Relaxed structures from a DFT study of one Ir atom on free-standing graphene with a four-atom hole (one C and its three neighbours)

They can include metastable forms and reference structures, such as a clean host or a free molecule. Learned potentials proposed many of the starting structures, and made any amorphous part.

A slab (C68Ir, net moment 3 μB), relaxed in r2SCAN+rVV10:
69
Lattice="14.7285 0 0 -7.3642 12.7552 0 0 0 14" pbc="T T F"
C 9.811 0.031 6.984
C 12.242 0.146 6.985
Ir 14.263 0.256 7.001
C 2.301 1.15 7.005
C 4.846 1.35 6.998
C 7.3 1.409 6.989
C 9.722 1.447 6.98
C 12.081 1.516 6.98
C 1.079 1.874 7.009
C 3.575 1.971 7.004
C 6.068 2.101 6.995
C 8.505 2.145 6.986
C 13.349 2.063 6.995
C 10.894 2.202 6.98
C 1.157 3.345 7.012
C 3.612 3.427 7.008
C -1.271 3.467 7.006
C 6.081 3.528 7
C 8.524 3.57 6.994
C 10.962 3.595 6.993
C -0.025 4.147 7.014
C 2.397 4.129 7.013
C 4.851 4.209 7.007
C 12.233 4.226 7.004
C 7.306 4.273 7.001
C 9.749 4.3 6.999
C -2.461 5.64 7.015
C 0.011 5.581 7.019
C 2.45 5.593 7.016
C 4.899 5.663 7.011
C 7.339 5.707 7.009
C 9.783 5.71 7.011
C -1.207 6.315 7.02
C 1.243 6.316 7.019
C 3.684 6.365 7.014
C 6.134 6.431 7.012
C 8.568 6.432 7.013
C 11.044 6.373 7.017
C -1.178 7.735 7.02
C -3.652 7.785 7.02
C 1.275 7.755 7.017
C 3.735 7.819 7.013
C 6.192 7.895 7.013
C 8.608 7.865 7.016
C -2.396 8.445 7.019
C -4.871 8.522 7.017
C 0.053 8.461 7.016
C 2.506 8.503 7.013
C 4.976 8.597 7.012
C 7.434 8.656 7.013
C -4.819 9.937 7.014
C -2.365 9.857 7.013
C 0.066 9.89 7.008
C 2.526 9.938 7.005
C 5.035 10.062 7.007
C 7.508 10.169 7.01
C -3.559 10.546 7.01
C -1.158 10.589 7.006
C 1.281 10.625 7.001
C 3.75 10.685 7.001
C -5.888 10.846 7.01
C 6.271 10.866 7.007
C -3.661 11.942 7.004
C -1.214 12.007 6.998
C 1.239 12.048 6.991
C 3.717 12.105 6.989
C -4.983 12.412 7.005
C -2.462 12.695 6.999
C -0.007 12.742 6.991

A slab (C68Ir, net moment 2 μB), relaxed in r2SCAN+rVV10:
69
Lattice="14.7285 0 0 -7.3642 12.7552 0 0 0 14" pbc="T T F"
C 4.907 0.038 0.035
C 2.475 0.154 0.033
Ir 0.455 0.273 0.018
C 12.428 1.139 0.009
C 7.419 1.414 0.025
C 9.876 1.351 0.012
C 2.639 1.525 0.04
C 4.998 1.455 0.039
C 13.643 1.871 0.013
C 11.15 1.967 0.009
C 1.371 2.071 0.03
C 8.653 2.105 0.017
C 3.826 2.21 0.042
C 6.216 2.151 0.032
C -1.166 3.346 0.015
C 11.109 3.426 0.009
C 1.262 3.476 0.027
C 8.64 3.533 0.014
C 3.758 3.603 0.036
C 6.197 3.577 0.027
C 12.324 4.131 0.012
C 0.014 4.151 0.021
C 2.486 4.233 0.03
C 9.869 4.212 0.01
C 4.97 4.309 0.029
C 7.414 4.28 0.018
C -2.46 5.596 0.014
C -0.024 5.585 0.021
C 2.45 5.648 0.024
C 4.934 5.72 0.021
C 7.379 5.716 0.013
C 9.819 5.668 0.009
C -1.255 6.32 0.018
C 1.194 6.32 0.022
C 3.673 6.381 0.02
C 6.149 6.443 0.014
C 8.582 6.44 0.009
C 11.033 6.369 0.012
C 1.164 7.74 0.02
C -3.748 7.826 0.015
C -1.288 7.759 0.02
C 3.637 7.793 0.015
C 6.109 7.877 0.01
C 8.522 7.908 0.009
C 2.381 8.449 0.016
C -2.519 8.509 0.02
C -0.068 8.465 0.021
C 4.857 8.535 0.01
C 9.739 8.607 0.013
C 7.278 8.673 0.008
C -2.54 9.944 0.024
C -0.08 9.894 0.022
C 2.349 9.86 0.013
C 4.8 9.947 0.008
C -5.049 10.072 0.017
C 7.199 10.193 0.009
C 3.54 10.548 0.009
C -1.295 10.63 0.026
C 1.142 10.593 0.018
C -3.764 10.692 0.024
C 5.858 10.884 0.007
C 8.441 10.879 0.014
C 3.65 11.94 0.009
C 1.203 12.011 0.019
C -3.728 12.112 0.032
C -1.25 12.054 0.03
C 4.988 12.388 0.008
C -0.003 12.747 0.025
C 2.454 12.695 0.013

A slab (C68Ir, net moment 3 μB), relaxed in r2SCAN+rVV10:
69
Lattice="14.7285 0 0 -7.3642 12.7552 0 0 0 14" pbc="T T F"
C 4.774 0.011 7
C 7.355 0.009 7
C 9.935 0.011 7
C 2.145 1.419 6.991
C 4.774 1.415 6.992
C 7.355 1.412 6.992
C 9.935 1.415 6.991
C 12.565 1.418 6.991
C 3.494 2.111 6.988
C 6.071 2.097 6.989
C 8.638 2.097 6.989
C 11.216 2.111 6.988
C -0.909 2.234 6.987
C 0.89 2.234 6.987
C 3.592 3.522 6.986
C 6.096 3.502 6.987
C 8.613 3.502 6.987
C 11.117 3.522 6.987
C -1.166 3.615 6.985
C 1.147 3.615 6.985
C 4.854 4.205 6.988
C 7.355 4.191 6.989
C 9.855 4.205 6.989
C -2.418 4.276 6.988
C 2.399 4.276 6.987
C -0.009 4.402 6.985
C 4.871 5.618 6.995
C 7.355 5.597 6.996
C 9.838 5.618 6.996
C -2.447 5.701 6.994
C 2.428 5.701 6.993
C -0.01 5.78 6.992
C 6.11 6.293 7
C 8.599 6.293 7.001
C 3.667 6.378 6.998
C 11.042 6.378 7
C -1.247 6.459 6.998
C 1.228 6.459 6.997
C 6.115 7.696 7.009
C 8.595 7.696 7.01
C -3.709 7.804 7.008
C 3.69 7.804 7.006
C -1.253 7.868 7.007
C 1.234 7.868 7.006
C 7.354 8.334 7.014
C 4.933 8.481 7.01
C 9.776 8.481 7.012
C -2.498 8.553 7.011
C -0.01 8.572 7.01
C 2.479 8.553 7.009
C 7.354 9.705 7.015
C -4.997 9.922 7.013
C 4.977 9.922 7.012
C -2.525 9.975 7.013
C -0.01 9.983 7.012
C 2.506 9.975 7.011
C 6.248 10.529 7.012
C 8.46 10.53 7.013
C -3.785 10.661 7.012
C -1.272 10.674 7.011
C 1.253 10.674 7.011
C 3.765 10.661 7.01
C -3.888 12.085 7.005
C -1.295 12.081 7.005
C 1.276 12.081 7.004
C 3.869 12.085 7.004
Ir 7.354 12.224 7.004
C -5.202 12.754 7
C 5.183 12.754 6.999

A slab (C68Ir, net moment 2 μB), relaxed in r2SCAN+rVV10:
69
Lattice="14.7285 0 0 -7.3642 12.7552 0 0 0 14" pbc="T T F"
C 9.812 0.042 6.995
C 12.244 0.156 6.992
Ir 14.265 0.269 6.997
C 2.295 1.147 7.004
C 4.846 1.357 7.005
C 7.301 1.419 7.003
C 9.722 1.456 6.995
C 12.083 1.527 6.99
C 1.08 1.88 7
C 3.572 1.974 7.005
C 6.067 2.109 7.005
C 13.35 2.073 6.993
C 8.504 2.154 7.001
C 10.895 2.212 6.992
C 1.16 3.352 6.998
C 3.612 3.433 7.003
C -1.269 3.476 6.995
C 6.081 3.536 7.006
C 8.525 3.581 7.004
C 10.963 3.606 6.997
C 2.398 4.137 7
C -0.023 4.156 6.996
C 4.852 4.217 7.005
C 12.233 4.236 6.997
C 7.307 4.284 7.007
C 9.75 4.312 7.003
C 0.014 5.59 6.997
C 2.452 5.6 6.998
C -2.458 5.65 7
C 4.903 5.672 7.004
C 7.342 5.72 7.009
C 9.785 5.722 7.007
C -1.204 6.324 6.999
C 1.246 6.325 6.997
C -3.683 6.385 7.005
C 3.687 6.374 7
C 6.137 6.443 7.007
C 8.57 6.445 7.01
C -1.175 7.744 7
C -3.648 7.797 7.007
C 1.28 7.764 6.996
C 3.74 7.831 6.999
C 6.196 7.909 7.006
C 8.611 7.878 7.01
C -4.868 8.538 7.009
C -2.392 8.454 7.004
C 0.057 8.47 6.998
C 2.509 8.513 6.997
C 4.98 8.609 7.002
C 7.439 8.673 7.008
C -2.36 9.865 7.004
C 0.07 9.899 6.999
C 2.53 9.947 6.997
C -4.813 9.95 7.008
C 5.041 10.074 7
C 7.517 10.193 7.006
C -3.553 10.554 7.006
C -1.154 10.598 7.002
C 1.285 10.635 6.997
C 3.753 10.696 6.997
C -5.873 10.882 7.008
C 6.275 10.878 7.002
C -3.661 11.947 7.006
C -1.213 12.015 7.002
C 1.241 12.058 6.998
C 3.719 12.116 6.994
C -4.997 12.399 7.006
C -2.464 12.701 7.005
C -0.007 12.751 7.001
